Relaxed crystal structures

Fe4Ge3 (P-3m1), relaxed in r2SCAN:
{"group": "P-3m1", "cell": {"a": 4.029, "c": 7.282}, "sites": [["Fe", "2d", "1/3", "2/3", 0.0982], ["Fe", "2d", "1/3", "2/3", 0.7649], ["Ge", "1a", 0, 0, 0], ["Ge", "2d", "1/3", "2/3", 0.4181]]}

Fe4Ge3 (C2/m), relaxed in r2SCAN:
{"group": "C2/m", "cell": {"a": 14.218, "b": 7.939, "c": 4.976, "beta": 90.96}, "sites": [["Fe", "2a", 0, 0, 0], ["Fe", "2c", 0, 0, 0.5], ["Fe", "4e", 0.25, 0.25, 0], ["Fe", "4f", 0.25, 0.25, 0.5], ["Fe", "4i", 0.3394, 0, 0.8008], ["Fe", "8j", 0.0746, 0.2676, 0.7541], ["Ge", "2b", 0, 0.5, 0], ["Ge", "4i", 0.1642, 0, 0.7523], ["Ge", "4i", 0.3082, 0, 0.2864], ["Ge", "8j", 0.0983, 0.2086, 0.2593]]}

Fe4Ge3 (P-3m1), relaxed in r2SCAN:
{"group": "P-3m1", "cell": {"a": 5.001, "c": 27.208}, "sites": [["Ge", "2d", "1/3", "2/3", 0], ["Fe", "6i", 0.4996, 0.5004, 0.0751], ["Ge", "2c", 0, 0, 0.0748], ["Ge", "2d", "1/3", "2/3", 0.1505], ["Ge", "2d", "2/3", "1/3", 0.1497], ["Fe", "6i", 0.5022, 0.4978, 0.2246], ["Ge", "2c", 0, 0, 0.2308], ["Fe", "6i", 0.8315, 0.1685, 0.3086], ["Ge", "2d", "1/3", "2/3", 0.3028], ["Ge", "2c", 0, 0, 0.3826], ["Ge", "2d", "2/3", "1/3", 0.3838], ["Fe", "6i", 0.8351, 0.1649, 0.4578], ["Ge", "2d", "1/3", "2/3", 0.4641]]}

Fe4Ge3 (P-3m1), relaxed in r2SCAN:
{"group": "P-3m1", "cell": {"a": 5.037, "c": 26.817}, "sites": [["Ge", "2d", "1/3", "2/3", 0], ["Fe", "6i", 0.5001, 0.4999, 0.0766], ["Ge", "2c", 0, 0, 0.0682], ["Ge", "2d", "1/3", "2/3", 0.1521], ["Ge", "2d", "2/3", "1/3", 0.1521], ["Fe", "6i", 0.4995, 0.5005, 0.2279], ["Ge", "2c", 0, 0, 0.228], ["Ge", "2d", "1/3", "2/3", 0.3041], ["Ge", "2d", "2/3", "1/3", 0.3031], ["Fe", "6i", 0.5029, 0.4971, 0.3797], ["Ge", "2c", 0, 0, 0.3818], ["Fe", "6i", 0.833, 0.167, 0.4608], ["Ge", "2d", "1/3", "2/3", 0.4585]]}

Fe4Ge3 (R-3m), relaxed in r2SCAN:
{"group": "R-3m", "cell": {"a": 5.062, "c": 39.292}, "sites": [["Ge", "3a", 0, 0, 0], ["Ge", "6c", 0, 0, 0.3339], ["Fe", "18h", 0.5023, 0.4977, 0.0552], ["Ge", "6c", 0, 0, 0.0652], ["Fe", "18h", 0.8294, 0.1706, 0.1154], ["Ge", "6c", 0, 0, 0.4434], ["Ge", "6c", 0, 0, 0.1662]]}

Fe4Ge3 (P-4m2), relaxed in r2SCAN:
{"group": "P-4m2", "cell": {"a": 3.787, "c": 77.944}, "sites": [["Ge", "1a", 0, 0, 0], ["Ge", "2g", 0, 0.5, 0.0189], ["Ge", "2f", 0.5, 0.5, 0.0379], ["Ge", "2g", 0.5, 0, 0.0568], ["Ge", "2e", 0, 0, 0.0758], ["Ge", "2g", 0, 0.5, 0.0948], ["Ge", "2f", 0.5, 0.5, 0.1139], ["Ge", "2g", 0.5, 0, 0.1336], ["Ge", "2e", 0, 0, 0.1572], ["Ge", "2f", 0.5, 0.5, 0.1647], ["Fe", "2g", 0, 0.5, 0.1856], ["Fe", "2g", 0.5, 0, 0.1862], ["Ge", "2e", 0, 0, 0.2084], ["Fe", "2f", 0.5, 0.5, 0.2085], ["Fe", "2g", 0, 0.5, 0.2309], ["Fe", "2g", 0.5, 0, 0.2307], ["Ge", "2e", 0, 0, 0.2532], ["Fe", "2f", 0.5, 0.5, 0.2533], ["Fe", "2g", 0, 0.5, 0.2756], ["Fe", "2g", 0.5, 0, 0.2757], ["Ge", "2e", 0, 0, 0.2981], ["Fe", "2f", 0.5, 0.5, 0.2981], ["Fe", "2g", 0, 0.5, 0.3206], ["Fe", "2g", 0.5, 0, 0.3206], ["Ge", "2e", 0, 0, 0.343], ["Fe", "2f", 0.5, 0.5, 0.343], ["Fe", "2g", 0, 0.5, 0.3655], ["Fe", "2g", 0.5, 0, 0.3655], ["Ge", "2e", 0, 0, 0.3879], ["Fe", "2f", 0.5, 0.5, 0.3879], ["Fe", "2g", 0, 0.5, 0.4103], ["Fe", "2g", 0.5, 0, 0.4103], ["Ge", "2e", 0, 0, 0.4327], ["Fe", "2f", 0.5, 0.5, 0.4327], ["Fe", "2g", 0, 0.5, 0.4552], ["Fe", "2g", 0.5, 0, 0.4552], ["Ge", "2e", 0, 0, 0.4776], ["Fe", "2f", 0.5, 0.5, 0.4776], ["Fe", "2g", 0, 0.5, 0.5]]}

Fe4Ge3 (Cmcm), relaxed in r2SCAN:
{"group": "Cmcm", "cell": {"a": 11.675, "b": 6.764, "c": 4.984}, "sites": [["Fe", "4a", 0, 0, 0], ["Fe", "8e", 0.3409, 0, 0], ["Fe", "4c", 0, 0.3149, 0.25], ["Ge", "4c", 0, 0.6821, 0.25], ["Ge", "8g", 0.1808, 0.1458, 0.25]]}

Fe4Ge3 (P21/m), relaxed in r2SCAN:
{"group": "P2_1/m", "cell": {"a": 8.635, "b": 5.058, "c": 9.534, "beta": 108.56}, "sites": [["Fe", "2a", 0, 0, 0], ["Fe", "2e", 0.1151, 0.25, 0.8291], ["Fe", "2e", 0.552, 0.25, 0.1403], ["Fe", "2e", 0.6643, 0.25, 0.513], ["Fe", "4f", 0.2255, 0.5019, 0.6584], ["Fe", "4f", 0.4434, 0.0016, 0.3084], ["Ge", "2e", 0.2558, 0.25, 0.1002], ["Ge", "2e", 0.3468, 0.25, 0.4901], ["Ge", "2e", 0.4386, 0.25, 0.8692], ["Ge", "2e", 0.8145, 0.25, 0.7842], ["Ge", "2e", 0.8647, 0.25, 0.1565], ["Ge", "2e", 0.9658, 0.25, 0.5558]]}
